Relaxed structures from a DFT study of Ag on Pd's site at the 1/2⟨110⟩ edge dislocation in Pd (Fm-3m)

They can include metastable forms and reference structures, such as a clean host or a free molecule. Learned potentials proposed many of the starting structures, and made any amorphous part.

The defect in the perfect supercell (AgPd287), relaxed in PBEsol with the first 48 atoms held:
288
Lattice="21.9351 0 0 10.9675 20.1486 0 0 0 9.4982" pbc="T T T"
Pd 5.484 6.716 0
Pd 8.226 6.716 0
Pd 10.968 6.716 0
Pd 13.709 6.716 0
Pd 9.597 2.239 0.792
Pd 17.822 8.955 0.792
Pd 20.564 8.955 0.792
Pd 23.306 8.955 0.792
Pd 20.564 15.671 0.792
Pd 8.226 4.478 1.583
Pd 10.968 4.478 1.583
Pd 19.193 11.194 1.583
Pd 21.935 11.194 1.583
Pd 9.597 0 2.375
Pd 6.855 6.716 2.375
Pd 9.597 6.716 2.375
Pd 12.339 6.716 2.375
Pd 20.564 13.432 2.375
Pd 16.451 8.955 3.166
Pd 19.193 8.955 3.166
Pd 21.935 8.955 3.166
Pd 24.677 8.955 3.166
Pd 9.597 4.478 3.958
Pd 20.564 11.194 3.958
Pd 5.484 6.716 4.749
Pd 8.226 6.716 4.749
Pd 10.968 6.716 4.749
Pd 13.709 6.716 4.749
Pd 9.597 2.239 5.541
Pd 17.822 8.955 5.541
Pd 20.564 8.955 5.541
Pd 23.306 8.955 5.541
Pd 20.564 15.671 5.541
Pd 8.226 4.478 6.332
Pd 10.968 4.478 6.332
Pd 19.193 11.194 6.332
Pd 21.935 11.194 6.332
Pd 9.597 0 7.124
Pd 6.855 6.716 7.124
Pd 9.597 6.716 7.124
Pd 12.339 6.716 7.124
Pd 20.564 13.432 7.124
Pd 16.451 8.955 7.915
Pd 19.193 8.955 7.915
Pd 21.935 8.955 7.915
Pd 24.677 8.955 7.915
Pd 9.597 4.478 8.707
Pd 20.564 11.194 8.707
Pd 0.008 0.014 0.002
Pd 2.745 0.002 -0.001
Pd 5.487 0.001 0.001
Pd 8.227 0.001 0.001
Pd 10.967 0 0.001
Pd 13.708 0.001 0.001
Pd 16.449 0.002 -0.001
Pd 19.186 0.014 0.002
Pd 16.451 6.717 -0.001
Pd 24.678 6.717 -0.001
Pd 8.226 13.43 0.003
Pd 10.969 13.43 0.003
Pd 13.71 13.432 0.001
Pd 16.452 13.433 0
Pd 19.193 13.432 0
Pd 21.935 13.432 0
Pd 24.677 13.432 -0.001
Pd 27.419 13.432 0
Pd 1.377 2.248 0.792
Pd 4.115 2.24 0.792
Pd 6.856 2.24 0.792
Pd 12.338 2.239 0.792
Pd 15.078 2.24 0.792
Pd 17.817 2.249 0.792
Pd 20.565 2.242 0.789
Pd 6.855 8.954 0.792
Pd 9.597 8.954 0.792
Pd 12.339 8.954 0.792
Pd 15.08 8.956 0.792
Pd 26.048 8.955 0.791
Pd 9.597 15.659 0.803
Pd 12.338 15.672 0.792
Pd 15.082 15.672 0.791
Pd 17.824 15.671 0.792
Pd 23.305 15.671 0.791
Pd 26.047 15.671 0.791
Pd 28.791 15.672 0.792
Pd 2.744 4.481 1.583
Pd 5.485 4.478 1.584
Pd 13.709 4.478 1.583
Pd 16.45 4.481 1.583
Pd 19.193 4.481 1.58
Pd 21.936 4.481 1.581
Pd 8.226 11.191 1.585
Pd 10.968 11.191 1.585
Pd 13.71 11.194 1.584
Pd 16.452 11.194 1.583
Pd 24.677 11.194 1.582
Pd 27.419 11.194 1.583
Pd 10.977 17.911 1.595
Pd 13.714 17.911 1.582
Pd 16.455 17.91 1.584
Pd 19.195 17.91 1.584
Pd 21.935 17.91 1.584
Pd 24.674 17.91 1.583
Pd 27.415 17.91 1.582
Pd 30.153 17.911 1.595
Pd 1.374 0.003 2.373
Pd 4.115 0.001 2.374
Pd 6.856 0.001 2.376
Pd 12.338 0 2.375
Pd 15.079 0.001 2.374
Pd 17.82 0.003 2.373
Pd 20.565 0 2.37
Pd 4.113 6.717 2.374
Pd 15.08 6.717 2.374
Pd 17.822 6.718 2.373
Pd 20.564 6.718 2.374
Pd 23.306 6.718 2.374
Pd 9.597 13.424 2.384
Pd 12.338 13.432 2.376
Pd 15.081 13.433 2.374
Pd 17.822 13.433 2.374
Pd 23.306 13.432 2.374
Pd 26.048 13.433 2.374
Pd 28.791 13.432 2.376
Pd 2.744 2.24 3.167
Pd 5.485 2.239 3.167
Pd 8.227 2.239 3.167
Pd 10.968 2.239 3.167
Pd 13.709 2.24 3.167
Pd 16.45 2.24 3.166
Pd 19.193 2.241 3.161
Pd 21.936 2.24 3.162
Pd 5.484 8.955 3.166
Pd 8.226 8.954 3.167
Pd 10.968 8.954 3.167
Pd 13.709 8.955 3.166
Pd 10.97 15.671 3.17
Pd 13.712 15.671 3.166
Pd 16.453 15.671 3.166
Pd 19.194 15.671 3.166
Pd 21.935 15.67 3.166
Pd 24.676 15.671 3.165
Pd 27.417 15.671 3.165
Pd 30.16 15.671 3.17
Pd 4.114 4.478 3.958
Pd 6.856 4.478 3.958
Pd 12.339 4.478 3.958
Pd 15.08 4.478 3.958
Pd 17.822 4.479 3.955
Pd 20.564 4.48 3.954
Pd 23.307 4.479 3.956
Pd 6.855 11.193 3.959
Pd 9.597 11.191 3.961
Pd 12.339 11.193 3.959
Pd 15.081 11.193 3.957
Pd 17.823 11.194 3.957
Pd 23.305 11.193 3.957
Pd 26.047 11.193 3.957
Pd 12.351 17.91 3.958
Pd 15.086 17.91 3.958
Pd 17.825 17.91 3.958
Pd 20.565 17.91 3.958
Pd 23.305 17.91 3.958
Pd 26.044 17.91 3.958
Pd 28.779 17.91 3.958
Pd 31.532 17.91 3.958
Pd 0.002 0.001 4.745
Pd 2.745 0.001 4.749
Pd 8.227 0 4.75
Pd 10.968 0 4.75
Pd 13.709 0.001 4.75
Pd 16.45 0.001 4.749
Pd 19.192 0 4.745
Pd 16.451 6.717 4.748
Pd 19.193 6.718 4.748
Pd 21.935 6.717 4.748
Pd 24.677 6.717 4.749
Pd 13.712 13.432 4.749
Pd 16.453 13.432 4.749
Pd 19.194 13.432 4.749
Pd 21.935 13.432 4.749
Pd 24.676 13.432 4.748
Pd 27.417 13.431 4.748
Pd 5.486 0.001 4.75
Pd 8.226 13.431 4.753
Pd 10.969 13.431 4.753
Pd 1.371 2.239 5.539
Pd 4.114 2.239 5.542
Pd 6.856 2.239 5.542
Pd 12.339 2.239 5.541
Pd 15.081 2.239 5.541
Pd 17.823 2.239 5.538
Pd 20.565 2.247 5.531
Pd 6.855 8.954 5.541
Pd 9.597 8.954 5.541
Pd 12.339 8.954 5.541
Pd 15.081 8.955 5.54
Pd 26.048 8.955 5.54
Pd 9.597 15.671 5.544
Pd 12.341 15.669 5.542
Pd 15.082 15.671 5.541
Pd 17.823 15.671 5.54
Pd 23.305 15.671 5.54
Pd 26.047 15.671 5.54
Pd 28.788 15.669 5.542
Pd 2.742 4.478 6.331
Pd 5.484 4.477 6.333
Pd 13.71 4.478 6.332
Pd 16.452 4.478 6.331
Pd 19.194 4.48 6.329
Pd 21.936 4.48 6.33
Pd 8.226 11.19 6.334
Pd 10.968 11.19 6.334
Pd 13.712 11.191 6.332
Pd 16.452 11.193 6.332
Pd 24.676 11.194 6.332
Pd 27.418 11.191 6.331
Pd 10.976 17.909 6.32
Pd 13.714 17.91 6.333
Pd 16.456 17.91 6.332
Pd 19.195 17.91 6.332
Pd 21.935 17.91 6.332
Pd 24.674 17.91 6.332
Pd 27.415 17.91 6.333
Pd 30.153 17.909 6.321
Pd 1.371 -0.001 7.123
Pd 4.115 0 7.125
Pd 6.857 0.001 7.125
Pd 12.338 0.001 7.124
Pd 15.08 0 7.124
Pd 17.824 -0.001 7.123
Pd 20.565 0.012 7.112
Pd 4.113 6.716 7.123
Pd 15.081 6.716 7.123
Pd 17.822 6.717 7.122
Pd 20.564 6.717 7.122
Pd 23.306 6.717 7.123
Pd 9.597 13.429 7.126
Pd 12.345 13.423 7.123
Pd 15.083 13.432 7.123
Pd 17.823 13.432 7.123
Pd 23.306 13.432 7.123
Pd 26.046 13.431 7.123
Pd 28.785 13.423 7.122
Pd 2.742 2.24 7.915
Pd 5.485 2.239 7.916
Pd 8.226 2.24 7.916
Pd 10.968 2.239 7.916
Pd 13.71 2.239 7.915
Pd 16.452 2.239 7.914
Pd 19.193 2.242 7.912
Pd 21.936 2.242 7.912
Pd 5.484 8.954 7.915
Pd 8.226 8.953 7.916
Pd 10.968 8.954 7.916
Pd 13.71 8.954 7.916
Pd 10.976 15.658 7.913
Pd 13.713 15.67 7.916
Pd 16.454 15.671 7.915
Pd 19.194 15.671 7.915
Pd 21.934 15.671 7.915
Pd 24.675 15.67 7.914
Pd 27.416 15.669 7.916
Pd 30.153 15.657 7.913
Pd 4.113 4.478 8.707
Pd 6.855 4.478 8.707
Pd 12.339 4.477 8.707
Pd 15.08 4.478 8.706
Pd 17.822 4.48 8.704
Pd 20.564 4.479 8.704
Pd 23.307 4.48 8.705
Pd 6.855 11.191 8.708
Pd 9.597 11.192 8.709
Pd 12.339 11.191 8.708
Pd 15.081 11.194 8.707
Pd 17.823 11.194 8.707
Pd 23.306 11.194 8.707
Pd 26.048 11.193 8.706
Pd 12.355 17.91 8.706
Pd 15.092 17.91 8.707
Pd 17.827 17.91 8.707
Pd 20.565 17.91 8.707
Pd 23.303 17.91 8.707
Pd 26.037 17.91 8.707
Pd 28.774 17.91 8.707
Ag 31.532 17.91 8.706
Pd 19.193 6.718 9.497
Pd 21.935 6.718 9.497
